Relaxed structures from a DFT study of Au on Cu's site at the 1/2⟨110⟩ 60° dislocation in Cu (Fm-3m)

They can include metastable forms and reference structures, such as a clean host or a free molecule. Learned potentials proposed many of the starting structures, and made any amorphous part.

The defect in the dipole's cell (AuCu629), relaxed in PBEsol with the first 426 atoms held:
630
Lattice="38.3183 0 -0.6299 1.134 24.7042 0.6525 0 0 7.559" pbc="T T T"
Cu 18.339 0.992 -0.262
Cu 37.302 9.267 -0.253
Cu 22.832 0.849 -0.23
Cu 27.319 0.823 -0.156
Cu 19.851 2.97 -0.183
Cu 34.447 11.239 -0.177
Cu 31.819 0.883 -0.057
Cu 24.316 2.868 -0.147
Cu 28.772 2.868 -0.083
Cu 25.798 4.902 -0.086
Cu 21.376 4.965 -0.121
Cu 16.905 5.121 -0.135
Cu 22.924 6.986 -0.073
Cu 27.272 6.958 -0.053
Cu 31.613 7.018 -0.056
Cu 18.603 7.118 -0.092
Cu 35.933 7.139 -0.117
Cu 33.022 9.123 -0.106
Cu 30.176 11.139 -0.064
Cu 31.607 13.244 -0.091
Cu 33.232 2.956 -0.027
Cu 37.722 3.107 0.033
Cu 30.205 4.933 -0.049
Cu 34.618 5.036 -0.019
Cu 24.434 9.028 -0.037
Cu 28.729 9.04 -0.048
Cu 20.152 9.137 -0.045
Cu 25.911 11.092 -0.016
Cu 21.645 11.161 -0.004
Cu 23.115 13.19 0.03
Cu 27.36 13.18 -0.005
Cu 28.777 15.287 0.007
Cu 30.151 17.4 0.036
Cu 24.568 15.238 0.063
Cu 20.353 15.375 0.083
Cu 25.974 17.339 0.115
Cu 21.868 17.389 0.132
Cu 24.024 19.441 0.17
Cu 28.649 19.459 0.201
Cu 1.882 7.311 0.271
Cu 25.514 21.459 0.269
Cu 22.476 23.546 0.329
Cu 30.078 21.494 0.379
Cu 26.986 23.493 0.387
Cu 31.522 23.528 0.525
Cu 0.779 5.183 0.729
Cu 3.948 3.23 0.837
Cu 20.588 0.906 1.011
Cu 16.083 1.089 0.986
Cu 11.574 1.232 0.953
Cu 8.514 3.272 1.002
Cu 5.376 5.264 1.049
Cu 25.073 0.823 1.06
Cu 22.087 2.905 1.091
Cu 26.544 2.857 1.143
Cu 17.604 3.058 1.067
Cu 13.071 3.241 1.051
Cu 19.151 5.034 1.129
Cu 14.624 5.216 1.125
Cu 9.965 5.306 1.124
Cu 38.073 7.225 1.056
Cu 35.164 9.186 1.094
Cu 33.741 13.292 1.095
Cu 29.57 0.842 1.157
Cu 34.068 0.947 1.237
Cu 31.001 2.902 1.207
Cu 23.59 4.921 1.154
Cu 28.002 4.907 1.194
Cu 32.408 4.977 1.225
Cu 20.756 7.04 1.176
Cu 25.098 6.959 1.198
Cu 29.444 6.98 1.209
Cu 33.777 7.071 1.185
Cu 16.478 7.215 1.163
Cu 8.213 7.37 1.197
Cu 12.332 7.409 1.169
Cu 26.582 9.021 1.222
Cu 22.288 9.067 1.22
Cu 30.876 9.075 1.191
Cu 18.027 9.23 1.212
Cu 13.807 9.441 1.219
Cu 28.043 11.108 1.226
Cu 32.311 11.181 1.15
Cu 29.481 13.21 1.22
Cu 30.89 15.311 1.211
Cu 32.265 17.403 1.168
Cu 35.471 3.026 1.258
Cu 36.843 5.107 1.274
Cu 23.778 11.107 1.253
Cu 19.519 11.247 1.256
Cu 15.279 11.455 1.26
Cu 25.239 13.164 1.277
Cu 20.992 13.262 1.296
Cu 16.753 13.47 1.3
Cu 22.46 15.28 1.336
Cu 26.672 15.254 1.301
Cu 18.243 15.485 1.344
Cu 4.005 7.338 1.35
Cu 23.921 17.324 1.386
Cu 28.05 17.378 1.352
Cu 19.789 17.499 1.393
Cu 15.524 17.684 1.382
Cu 26.353 19.438 1.435
Cu 21.692 19.502 1.432
Cu 17.148 19.687 1.429
Cu 30.935 19.482 1.532
Cu 23.237 21.484 1.509
Cu 18.7 21.659 1.49
Cu 14.21 21.822 1.469
Cu 15.713 23.815 1.548
Cu 27.796 21.473 1.567
Cu 24.729 23.501 1.611
Cu 20.22 23.628 1.573
Cu 32.362 21.517 1.75
Cu 29.252 23.505 1.707
Cu 33.785 23.576 1.852
Cu 1.669 3.186 1.986
Cu 13.827 1.177 2.232
Cu 6.231 3.251 2.2
Cu 3.078 5.236 2.17
Cu 22.832 0.849 2.29
Cu 18.339 0.992 2.257
Cu 19.851 2.97 2.336
Cu 15.343 3.156 2.32
Cu 10.794 3.279 2.294
Cu 37.302 9.267 2.267
Cu 34.447 11.239 2.343
Cu 27.319 0.823 2.363
Cu 24.316 2.868 2.373
Cu 28.772 2.868 2.437
Cu 25.798 4.902 2.434
Cu 21.376 4.965 2.399
Cu 16.905 5.121 2.384
Cu 7.662 5.286 2.365
Cu 12.299 5.29 2.387
Cu 22.924 6.986 2.447
Cu 18.603 7.118 2.427
Cu 35.933 7.139 2.403
Cu 14.389 7.326 2.424
Cu 10.282 7.41 2.438
Cu 33.022 9.123 2.414
Cu 31.607 13.244 2.429
Cu 33.018 15.344 2.383
Cu 31.819 0.883 2.463
Cu 33.232 2.956 2.492
Cu 30.205 4.933 2.47
Cu 34.618 5.036 2.501
Cu 27.272 6.958 2.466
Cu 31.613 7.018 2.463
Cu 6.117 7.343 2.503
Cu 24.434 9.028 2.483
Cu 28.729 9.04 2.472
Cu 20.152 9.137 2.475
Cu 15.915 9.339 2.473
Cu 11.7 9.499 2.49
Cu 25.911 11.092 2.504
Cu 30.176 11.139 2.456
Cu 21.645 11.161 2.515
Cu 17.398 11.351 2.517
Cu 13.156 11.537 2.525
Cu 23.115 13.19 2.549
Cu 27.36 13.18 2.514
Cu 28.777 15.287 2.526
Cu 37.722 3.107 2.552
Cu 18.872 13.364 2.558
Cu 14.627 13.561 2.56
Cu 24.568 15.238 2.583
Cu 20.353 15.375 2.603
Cu 16.121 15.583 2.602
Cu 25.974 17.339 2.635
Cu 30.151 17.4 2.555
Cu 21.868 17.389 2.652
Cu 17.672 17.601 2.65
Cu 24.025 19.441 2.689
Cu 28.649 19.459 2.72
Cu 19.401 19.596 2.692
Cu 14.919 19.76 2.68
Cu 16.449 21.751 2.742
Cu 1.882 7.311 2.79
Cu 25.514 21.459 2.788
Cu 20.964 21.561 2.758
Cu 22.476 23.546 2.849
Cu 17.964 23.725 2.821
Cu 13.468 23.881 2.791
Cu 30.078 21.494 2.898
Cu 26.986 23.493 2.907
Cu 31.522 23.528 3.045
Cu 0.779 5.183 3.249
Cu 3.948 3.23 3.357
Cu 20.588 0.906 3.531
Cu 16.083 1.089 3.505
Cu 11.574 1.232 3.472
Cu 8.514 3.272 3.521
Cu 25.073 0.823 3.579
Cu 22.087 2.905 3.61
Cu 17.604 3.058 3.587
Cu 13.071 3.241 3.571
Cu 19.151 5.034 3.649
Cu 14.624 5.216 3.644
Cu 5.376 5.264 3.569
Cu 9.965 5.306 3.644
Cu 38.073 7.225 3.576
Cu 35.164 9.186 3.614
Cu 33.741 13.292 3.615
Cu 29.57 0.842 3.676
Cu 26.544 2.857 3.662
Cu 31.001 2.902 3.727
Cu 23.59 4.921 3.674
Cu 28.002 4.907 3.713
Cu 32.408 4.977 3.744
Cu 20.756 7.04 3.696
Cu 25.098 6.959 3.718
Cu 29.444 6.98 3.729
Cu 33.777 7.071 3.705
Cu 16.478 7.215 3.683
Cu 8.213 7.37 3.717
Cu 12.332 7.409 3.689
Cu 26.582 9.021 3.741
Cu 22.288 9.067 3.739
Cu 30.876 9.075 3.711
Cu 18.027 9.23 3.732
Cu 13.807 9.441 3.739
Cu 28.043 11.108 3.746
Cu 32.311 11.181 3.669
Cu 29.481 13.21 3.74
Cu 30.89 15.311 3.731
Cu 32.265 17.403 3.688
Cu 34.068 0.947 3.757
Cu 35.471 3.026 3.777
Cu 36.843 5.107 3.793
Cu 23.778 11.107 3.772
Cu 19.519 11.247 3.776
Cu 15.279 11.455 3.779
Cu 25.239 13.164 3.796
Cu 20.992 13.262 3.816
Cu 16.753 13.47 3.819
Cu 26.672 15.254 3.821
Cu 4.005 7.338 3.87
Cu 22.46 15.28 3.855
Cu 18.243 15.485 3.864
Cu 23.921 17.324 3.905
Cu 28.05 17.378 3.872
Cu 19.789 17.499 3.913
Cu 15.524 17.684 3.902
Cu 17.148 19.687 3.948
Cu 26.353 19.438 3.955
Cu 21.692 19.502 3.951
Cu 23.237 21.484 4.028
Cu 18.7 21.659 4.01
Cu 14.21 21.822 3.989
Cu 30.935 19.482 4.052
Cu 27.796 21.473 4.087
Cu 24.729 23.501 4.13
Cu 20.22 23.628 4.093
Cu 15.713 23.815 4.068
Cu 29.252 23.505 4.226
Cu 32.362 21.517 4.27
Cu 33.785 23.576 4.372
Cu 1.669 3.186 4.505
Cu 6.231 3.251 4.719
Cu 3.078 5.236 4.69
Cu 22.832 0.849 4.81
Cu 18.339 0.992 4.777
Cu 13.827 1.177 4.751
Cu 15.343 3.156 4.84
Cu 10.794 3.279 4.814
Cu 37.302 9.267 4.786
Cu 27.319 0.823 4.883
Cu 24.316 2.868 4.892
Cu 19.851 2.97 4.856
Cu 21.376 4.965 4.919
Cu 16.905 5.121 4.904
Cu 7.662 5.286 4.885
Cu 12.299 5.29 4.907
Cu 18.603 7.118 4.947
Cu 35.933 7.139 4.922
Cu 14.389 7.326 4.943
Cu 33.022 9.123 4.934
Cu 34.447 11.239 4.862
Cu 31.607 13.244 4.948
Cu 33.018 15.344 4.902
Cu 31.819 0.883 4.982
Cu 28.772 2.868 4.956
Cu 33.232 2.956 5.012
Cu 25.798 4.902 4.953
Cu 30.205 4.933 4.99
Cu 34.618 5.036 5.02
Cu 22.924 6.986 4.966
Cu 27.272 6.958 4.986
Cu 31.613 7.018 4.983
Cu 6.117 7.343 5.022
Cu 10.282 7.41 4.958
Cu 24.434 9.028 5.003
Cu 28.729 9.04 4.992
Cu 20.152 9.137 4.994
Cu 15.915 9.339 4.992
Cu 11.7 9.499 5.01
Cu 25.911 11.092 5.023
Cu 30.176 11.139 4.975
Cu 21.645 11.161 5.035
Cu 17.398 11.351 5.037
Cu 13.156 11.537 5.045
Cu 27.36 13.18 5.034
Cu 28.777 15.287 5.046
Cu 37.722 3.107 5.072
Cu 23.115 13.19 5.069
Cu 18.872 13.364 5.078
Cu 14.627 13.561 5.08
Cu 24.568 15.238 5.102
Cu 20.353 15.375 5.122
Cu 16.121 15.583 5.122
Cu 30.151 17.4 5.075
Cu 25.974 17.339 5.155
Cu 21.868 17.389 5.172
Cu 17.672 17.601 5.17
Cu 24.024 19.441 5.209
Cu 28.649 19.459 5.24
Cu 19.401 19.596 5.211
Cu 14.919 19.76 5.199
Cu 1.882 7.311 5.31
Cu 25.514 21.459 5.308
Cu 20.964 21.561 5.278
Cu 16.449 21.751 5.262
Cu 17.964 23.725 5.341
Cu 13.468 23.881 5.311
Cu 30.078 21.494 5.418
Cu 22.476 23.546 5.368
Cu 26.986 23.493 5.427
Cu 31.522 23.528 5.564
Cu 0.779 5.183 5.768
Cu 3.948 3.23 5.877
Cu 16.083 1.089 6.025
Cu 11.574 1.232 5.992
Cu 8.514 3.272 6.041
Cu 25.073 0.823 6.099
Cu 20.588 0.906 6.05
Cu 22.087 2.905 6.13
Cu 17.604 3.058 6.107
Cu 13.071 3.241 6.09
Cu 5.376 5.264 6.088
Cu 38.073 7.225 6.096
Cu 35.164 9.186 6.133
Cu 33.741 13.292 6.134
Cu 29.57 0.842 6.196
Cu 26.544 2.857 6.182
Cu 31.001 2.902 6.247
Cu 23.59 4.921 6.194
Cu 28.002 4.907 6.233
Cu 19.151 5.034 6.168
Cu 14.624 5.216 6.164
Cu 9.965 5.306 6.164
Cu 20.756 7.04 6.215
Cu 25.098 6.959 6.237
Cu 29.444 6.98 6.249
Cu 33.777 7.071 6.224
Cu 16.478 7.215 6.202
Cu 8.213 7.37 6.236
Cu 12.332 7.409 6.209
Cu 30.876 9.075 6.231
Cu 32.311 11.181 6.189
Cu 32.265 17.403 6.207
Cu 34.068 0.947 6.277
Cu 35.471 3.026 6.297
Cu 32.408 4.977 6.264
Cu 36.843 5.107 6.313
Cu 26.582 9.021 6.261
Cu 22.288 9.067 6.259
Cu 18.027 9.23 6.251
Cu 13.807 9.441 6.258
Cu 23.778 11.107 6.292
Cu 28.043 11.108 6.265
Cu 19.519 11.247 6.296
Cu 15.279 11.455 6.299
Cu 25.239 13.164 6.316
Cu 29.481 13.21 6.259
Cu 20.992 13.262 6.335
Cu 16.753 13.47 6.339
Cu 26.672 15.254 6.34
Cu 30.89 15.311 6.251
Cu 4.005 7.338 6.389
Cu 22.46 15.28 6.375
Cu 18.243 15.485 6.384
Cu 23.921 17.324 6.425
Cu 28.05 17.378 6.392
Cu 19.789 17.499 6.433
Cu 15.524 17.684 6.422
Cu 26.353 19.438 6.475
Cu 21.692 19.502 6.471
Cu 17.148 19.687 6.468
Cu 23.237 21.484 6.548
Cu 18.7 21.659 6.53
Cu 14.21 21.822 6.509
Cu 30.935 19.482 6.572
Cu 27.796 21.473 6.606
Cu 24.729 23.501 6.65
Cu 20.22 23.628 6.614
Cu 15.713 23.815 6.588
Cu 29.252 23.505 6.746
Cu 32.362 21.517 6.789
Cu 33.785 23.576 6.892
Cu 1.669 3.186 7.025
Cu 6.231 3.251 7.239
Cu 3.078 5.236 7.209
Cu 13.827 1.177 7.271
Cu 10.794 3.279 7.334
Cu 15.343 3.156 7.359
Cu 7.662 5.286 7.405
Cu 12.299 5.29 7.426
Cu 33.018 15.344 7.422
Cu 6.117 7.343 7.542
Cu 14.389 7.326 7.463
Cu 10.282 7.41 7.478
Cu 15.915 9.339 7.512
Cu 11.7 9.499 7.53
Cu 17.398 11.351 7.556
Cu 13.156 11.537 7.565
Cu 18.872 13.364 7.599
Cu 14.627 13.561 7.599
Cu 16.121 15.583 7.641
Cu 17.672 17.601 7.689
Cu 19.401 19.596 7.732
Cu 14.919 19.76 7.72
Cu 20.964 21.561 7.798
Cu 16.449 21.751 7.781
Cu 13.468 23.881 7.83
Cu 17.964 23.725 7.86
Cu 36.319 1.029 0.007
Cu 33.236 19.515 0.436
Cu 34.635 21.572 0.59
Cu 36.042 23.652 0.636
Cu 2.518 1.183 0.718
Cu 37.763 19.654 0.663
Cu 39.14 21.739 0.675
Cu 36.507 17.537 0.843
Cu 7.056 1.242 0.868
Cu 38.005 13.443 0.907
Cu 36.581 11.312 0.997
Cu 35.151 15.406 1.004
Cu 9.596 9.491 1.25
Cu 5.38 9.429 1.328
Cu 6.794 11.524 1.326
Cu 11.033 11.573 1.276
Cu 8.233 13.633 1.325
Cu 12.497 13.623 1.303
Cu 5.421 15.613 1.33
Cu 9.702 15.719 1.334
Cu 13.989 15.658 1.338
Cu 2.442 17.686 1.335
Cu 6.903 17.767 1.318
Cu 3.856 19.828 1.306
Cu 2.228 23.821 1.325
Cu 2.532 11.454 1.441
Cu 3.964 13.55 1.39
Cu 1.096 15.565 1.443
Cu 11.199 17.779 1.361
Cu 8.308 19.845 1.365
Cu 12.708 19.812 1.406
Cu 5.296 21.866 1.353
Cu 9.761 21.887 1.422
Cu 6.735 23.912 1.413
Cu 1.119 9.349 1.524
Cu 11.229 23.916 1.505
Cu 0.257 1.114 1.929
Cu 35.522 19.576 1.856
Cu 36.895 21.656 1.903
Cu 38.296 23.737 1.926
Cu 38.642 17.619 2.029
Cu 4.785 1.222 2.052
Cu 9.32 1.25 2.181
Cu 38.714 11.393 2.162
Cu 37.282 15.491 2.157
Cu 34.385 17.446 2.241
Cu 35.874 13.361 2.262
Cu 36.319 1.029 2.526
Cu 7.492 9.455 2.54
Cu 4.666 11.492 2.633
Cu 8.913 11.563 2.555
Cu 6.104 13.584 2.61
Cu 10.365 13.647 2.569
Cu 7.556 15.7 2.6
Cu 11.848 15.705 2.594
Au 4.674 17.735 2.607
Cu 13.365 17.744 2.632
Cu 9.036 17.787 2.611
Cu 1.662 19.727 2.579
Cu 10.505 19.84 2.648
Cu 6.128 19.871 2.61
Cu 3.056 21.82 2.588
Cu 7.54 21.894 2.649
Cu 4.481 23.88 2.623
Cu 3.255 9.401 2.669
Cu 1.82 13.504 2.716
Cu 3.225 15.577 2.653
Cu 11.984 21.868 2.71
Cu 8.988 23.925 2.726
Cu 33.236 19.515 2.956
Cu 34.635 21.573 3.109
Cu 2.518 1.182 3.238
Cu 37.763 19.654 3.182
Cu 39.14 21.739 3.194
Cu 36.042 23.652 3.155
Cu 7.056 1.241 3.388
Cu 38.006 13.443 3.428
Cu 36.508 17.537 3.362
Cu 36.581 11.312 3.517
Cu 35.152 15.406 3.524
Cu 5.38 9.429 3.849
Cu 9.596 9.491 3.769
Cu 6.794 11.524 3.846
Cu 11.033 11.573 3.796
Cu 8.233 13.633 3.843
Cu 12.498 13.623 3.822
Cu 2.228 23.821 3.845
Cu 3.963 13.549 3.917
Cu 5.418 15.615 3.9
Cu 9.702 15.719 3.852
Cu 13.989 15.658 3.857
Cu 2.447 17.685 3.911
Cu 6.903 17.768 3.895
Cu 11.199 17.779 3.88
Cu 3.858 19.831 3.88
Cu 8.307 19.846 3.891
Cu 12.708 19.812 3.926
Cu 5.298 21.867 3.879
Cu 9.76 21.888 3.943
Cu 6.736 23.912 3.934
Cu 1.119 9.349 4.044
Cu 2.532 11.454 3.962
Cu 1.097 15.564 3.969
Cu 11.229 23.916 4.026
Cu 0.257 1.114 4.449
Cu 35.521 19.576 4.374
Cu 36.894 21.656 4.422
Cu 38.296 23.738 4.445
Cu 4.785 1.221 4.573
Cu 38.642 17.621 4.552
Cu 9.318 1.248 4.701
Cu 38.716 11.396 4.682
Cu 37.284 15.492 4.678
Cu 35.875 13.362 4.782
Cu 34.384 17.446 4.76
Cu 36.32 1.028 5.046
Cu 7.493 9.455 5.059
Cu 8.913 11.562 5.074
Cu 6.106 13.585 5.133
Cu 10.366 13.646 5.088
Cu 7.563 15.694 5.124
Cu 11.849 15.704 5.112
Cu 9.037 17.784 5.136
Cu 1.655 19.732 5.103
Cu 6.087 19.818 5.131
Cu 3.054 21.82 5.113
Cu 4.481 23.877 5.144
Cu 3.255 9.403 5.189
Cu 4.667 11.494 5.154
Cu 1.826 13.515 5.236
Cu 3.251 15.626 5.174
Cu 4.67 17.729 5.174
Cu 13.365 17.744 5.151
Cu 10.503 19.839 5.169
Cu 7.525 21.878 5.169
Cu 11.983 21.867 5.23
Cu 8.983 23.92 5.245
Cu 33.237 19.515 5.475
Cu 34.636 21.572 5.629
Cu 37.758 19.656 5.702
Cu 39.135 21.742 5.714
Cu 36.042 23.652 5.675
Cu 2.517 1.183 5.757
Cu 7.054 1.239 5.907
Cu 38.01 13.446 5.947
Cu 36.505 17.538 5.881
Cu 36.582 11.313 6.037
Cu 35.15 15.406 6.043
Cu 9.596 9.492 6.289
Cu 11.033 11.573 6.316
Cu 12.497 13.623 6.342
Cu 5.381 9.428 6.368
Cu 6.795 11.523 6.365
Cu 3.966 13.565 6.433
Cu 8.238 13.628 6.363
Cu 5.411 15.657 6.396
Cu 9.708 15.715 6.373
Cu 13.988 15.658 6.377
Cu 2.484 17.688 6.402
Cu 6.859 17.762 6.386
Cu 11.201 17.777 6.4
Cu 3.87 19.789 6.373
Cu 8.293 19.836 6.408
Cu 12.709 19.812 6.446
Cu 5.292 21.852 6.396
Cu 2.227 23.822 6.365
Cu 2.533 11.46 6.481
Cu 1.106 15.572 6.486
Cu 9.753 21.883 6.462
Cu 6.731 23.905 6.453
Cu 11.226 23.914 6.545
Cu 1.119 9.351 6.563
Cu 35.521 19.576 6.896
Cu 36.894 21.656 6.943
Cu 0.257 1.114 6.969
Cu 38.296 23.738 6.966
Cu 4.785 1.221 7.091
Cu 38.638 17.621 7.062
Cu 9.318 1.248 7.22
Cu 38.716 11.396 7.201
Cu 37.281 15.492 7.195
Cu 35.874 13.361 7.3
Cu 34.385 17.446 7.28
Cu 7.493 9.454 7.579
Cu 8.913 11.562 7.596
Cu 6.107 13.584 7.644
Cu 10.365 13.646 7.61
Cu 7.564 15.694 7.634
Cu 11.848 15.704 7.634
Cu 4.67 17.73 7.601
Cu 9.037 17.783 7.645
Cu 1.654 19.731 7.613
Cu 6.087 19.818 7.647
Cu 3.053 21.818 7.623
Cu 3.255 9.403 7.707
Cu 4.667 11.495 7.671
Cu 3.252 15.627 7.689
Cu 13.365 17.744 7.671
Cu 10.504 19.838 7.686
Cu 7.524 21.877 7.688
Cu 11.983 21.867 7.749
Cu 4.48 23.878 7.661
Cu 1.827 13.516 7.755
Cu 8.982 23.919 7.765

The defect in the perfect supercell (AuCu242), relaxed in PBEsol with the first 36 atoms held:
243
Lattice="19.6389 0 1.2598 10.9105 18.5157 1.2598 0 0 7.559" pbc="T T T"
Cu 6.546 6.172 1.26
Cu 8.001 8.229 1.26
Cu 7.274 4.115 2.52
Cu 8.728 6.172 2.52
Cu 5.819 8.229 2.52
Cu 10.183 8.229 2.52
Cu 16.002 10.287 2.52
Cu 20.366 10.287 2.52
Cu 17.457 12.344 2.52
Cu 18.912 14.401 2.52
Cu 6.546 6.172 3.78
Cu 8.001 8.229 3.78
Cu 18.184 10.287 3.78
Cu 19.639 12.344 3.78
Cu 7.274 4.115 5.039
Cu 8.728 6.172 5.039
Cu 5.819 8.229 5.039
Cu 10.183 8.229 5.039
Cu 16.002 10.287 5.039
Cu 20.366 10.287 5.039
Cu 17.457 12.344 5.039
Cu 18.912 14.401 5.039
Cu 6.546 6.172 6.299
Cu 8.001 8.229 6.299
Cu 18.184 10.287 6.299
Cu 19.639 12.344 6.299
Cu 7.274 4.115 7.559
Cu 8.728 6.172 7.559
Cu 5.819 8.229 7.559
Cu 10.183 8.229 7.559
Cu 16.002 10.287 7.559
Cu 20.366 10.287 7.559
Cu 17.457 12.344 7.559
Cu 18.912 14.401 7.559
Cu 18.184 10.287 8.819
Cu 19.639 12.344 8.819
Cu 2.205 -0.002 1.264
Cu 6.55 0 1.26
Cu 10.899 -0.001 1.26
Cu 15.214 0 1.286
Cu 3.646 2.059 1.261
Cu 8.002 2.058 1.259
Cu 12.359 2.059 1.259
Cu 16.708 2.114 1.286
Cu 5.094 4.116 1.26
Cu 9.454 4.116 1.26
Cu 13.816 4.12 1.259
Cu 10.909 6.173 1.26
Cu 15.271 6.184 1.26
Cu 12.365 8.229 1.259
Cu 9.456 10.281 1.26
Cu 13.82 10.287 1.26
Cu 10.914 12.332 1.26
Cu 12.37 14.395 1.259
Cu 10.972 18.513 1.285
Cu 4.376 0 2.519
Cu 8.725 0 2.519
Cu 13.069 0.002 2.524
Cu 1.46 2.056 2.519
Cu 5.825 2.059 2.52
Cu 10.18 2.059 2.518
Cu 14.53 2.07 2.524
Cu 18.914 2.061 2.521
Cu 2.91 4.115 2.519
Cu 11.634 4.117 2.518
Cu 15.993 4.136 2.523
Cu 20.367 4.116 2.52
Cu 4.364 6.172 2.52
Cu 13.09 6.176 2.518
Cu 17.456 6.181 2.521
Cu 21.821 6.173 2.52
Cu 14.545 8.234 2.52
Cu 18.912 8.232 2.52
Cu 23.275 8.228 2.52
Cu 7.273 10.284 2.52
Cu 11.64 10.281 2.52
Cu 24.729 10.283 2.52
Cu 8.73 12.335 2.521
Cu 13.095 12.34 2.519
Cu 21.819 12.342 2.52
Cu 26.183 12.335 2.52
Cu 10.193 14.38 2.524
Cu 14.551 14.398 2.518
Cu 23.269 14.396 2.52
Cu 27.638 14.382 2.523
Cu 11.655 16.446 2.525
Cu 29.117 16.401 2.547
Cu 16.006 16.457 2.518
Cu 20.361 16.457 2.52
Cu 24.713 16.451 2.523
Cu 17.457 0 2.566
Cu 2.205 -0.002 3.775
Cu 6.55 0 3.779
Cu 10.898 0 3.779
Cu 15.256 0.005 3.779
Cu 3.646 2.059 3.778
Cu 8.003 2.058 3.779
Cu 12.353 2.063 3.779
Cu 16.719 2.073 3.779
Cu 5.094 4.116 3.779
Cu 9.455 4.116 3.779
Cu 13.811 4.125 3.779
Cu 18.181 4.119 3.779
Cu 10.909 6.173 3.779
Cu 15.27 6.184 3.779
Cu 19.639 6.173 3.779
Cu 12.365 8.228 3.779
Cu 16.729 8.235 3.779
Cu 21.094 8.229 3.78
Cu 9.457 10.281 3.78
Cu 13.82 10.288 3.779
Cu 22.548 10.286 3.78
Cu 10.915 12.331 3.78
Cu 15.276 12.343 3.779
Cu 24.003 12.343 3.78
Cu 12.374 14.39 3.779
Cu 16.73 14.4 3.78
Cu 21.092 14.4 3.78
Cu 25.457 14.399 3.78
Cu 13.832 16.453 3.779
Cu 18.182 16.458 3.78
Cu 22.539 16.456 3.781
Cu 26.91 16.455 3.782
Cu 10.929 18.51 3.779
Cu 4.376 0.001 5.039
Cu 8.725 0 5.039
Cu 13.069 0.002 5.035
Cu 17.457 -0.001 4.992
Cu 1.472 2.065 5.036
Cu 5.824 2.059 5.038
Cu 10.179 2.059 5.04
Cu 14.53 2.07 5.034
Cu 18.914 2.06 5.036
Cu 2.916 4.119 5.038
Cu 11.634 4.117 5.04
Cu 15.993 4.136 5.034
Cu 20.367 4.116 5.039
Cu 4.366 6.174 5.039
Cu 13.09 6.176 5.04
Cu 17.456 6.181 5.037
Cu 21.821 6.173 5.039
Cu 14.545 8.235 5.039
Cu 18.912 8.232 5.039
Cu 23.276 8.23 5.039
Cu 7.273 10.284 5.039
Cu 11.64 10.281 5.039
Cu 24.73 10.286 5.039
Cu 8.729 12.334 5.038
Cu 13.095 12.34 5.04
Cu 21.821 12.344 5.039
Cu 26.185 12.343 5.039
Cu 10.192 14.379 5.035
Cu 14.551 14.398 5.04
Cu 23.275 14.401 5.039
Cu 27.643 14.396 5.039
Cu 11.655 16.445 5.034
Cu 29.105 16.442 5.039
Cu 16.005 16.457 5.04
Cu 20.36 16.457 5.039
Cu 24.726 16.459 5.039
Cu 2.205 0.001 6.299
Cu 6.55 0 6.299
Cu 10.899 0 6.299
Cu 15.214 0.001 6.271
Cu 3.648 2.061 6.299
Cu 8.001 2.058 6.299
Cu 12.359 2.059 6.299
Cu 16.708 2.114 6.271
Cu 5.095 4.117 6.299
Cu 9.454 4.116 6.299
Cu 13.816 4.121 6.299
Cu 18.186 4.133 6.295
Cu 10.909 6.173 6.299
Cu 15.271 6.184 6.299
Cu 19.641 6.18 6.298
Cu 12.365 8.229 6.299
Cu 16.729 8.234 6.299
Cu 21.095 8.232 6.299
Cu 9.456 10.281 6.299
Cu 13.821 10.287 6.299
Cu 22.549 10.287 6.299
Cu 10.914 12.332 6.299
Cu 15.276 12.343 6.299
Cu 24.003 12.343 6.299
Cu 12.369 14.395 6.3
Cu 16.731 14.4 6.299
Cu 21.092 14.399 6.299
Cu 25.457 14.399 6.299
Cu 13.827 16.456 6.3
Cu 18.183 16.457 6.299
Cu 22.539 16.456 6.297
Cu 26.91 16.454 6.297
Cu 10.971 18.513 6.271
Cu 29.116 16.4 7.532
Cu 4.376 0 7.559
Cu 8.725 0 7.559
Cu 13.07 -0.002 7.559
Au 17.457 0 7.558
Cu 1.472 2.065 7.561
Cu 5.824 2.059 7.559
Cu 10.18 2.059 7.559
Cu 14.537 2.064 7.558
Cu 18.949 2.112 7.558
Cu 2.916 4.119 7.559
Cu 11.635 4.117 7.559
Cu 15.995 4.137 7.558
Cu 20.378 4.131 7.559
Cu 4.366 6.174 7.559
Cu 13.091 6.175 7.559
Cu 17.456 6.183 7.559
Cu 21.825 6.178 7.559
Cu 14.546 8.234 7.559
Cu 18.912 8.234 7.559
Cu 23.276 8.23 7.559
Cu 7.273 10.282 7.559
Cu 11.639 10.282 7.559
Cu 24.729 10.284 7.559
Cu 8.729 12.332 7.559
Cu 13.095 12.341 7.559
Cu 21.819 12.342 7.559
Cu 26.183 12.336 7.558
Cu 10.19 14.378 7.559
Cu 14.55 14.399 7.559
Cu 23.269 14.396 7.558
Cu 27.639 14.381 7.555
Cu 11.648 16.451 7.559
Cu 16.005 16.457 7.559
Cu 20.362 16.457 7.558
Cu 24.713 16.451 7.556
Cu 18.186 4.134 8.822
Cu 19.641 6.18 8.819
Cu 16.729 8.234 8.819
Cu 21.095 8.232 8.819
Cu 22.547 10.285 8.819
Cu 15.276 12.343 8.819
Cu 23.999 12.338 8.819
Cu 16.731 14.4 8.819
Cu 21.09 14.399 8.819
Cu 25.446 14.384 8.819
Cu 26.874 16.403 8.818
Cu 13.827 16.456 8.818
Cu 18.184 16.457 8.819
Cu 22.537 16.455 8.819
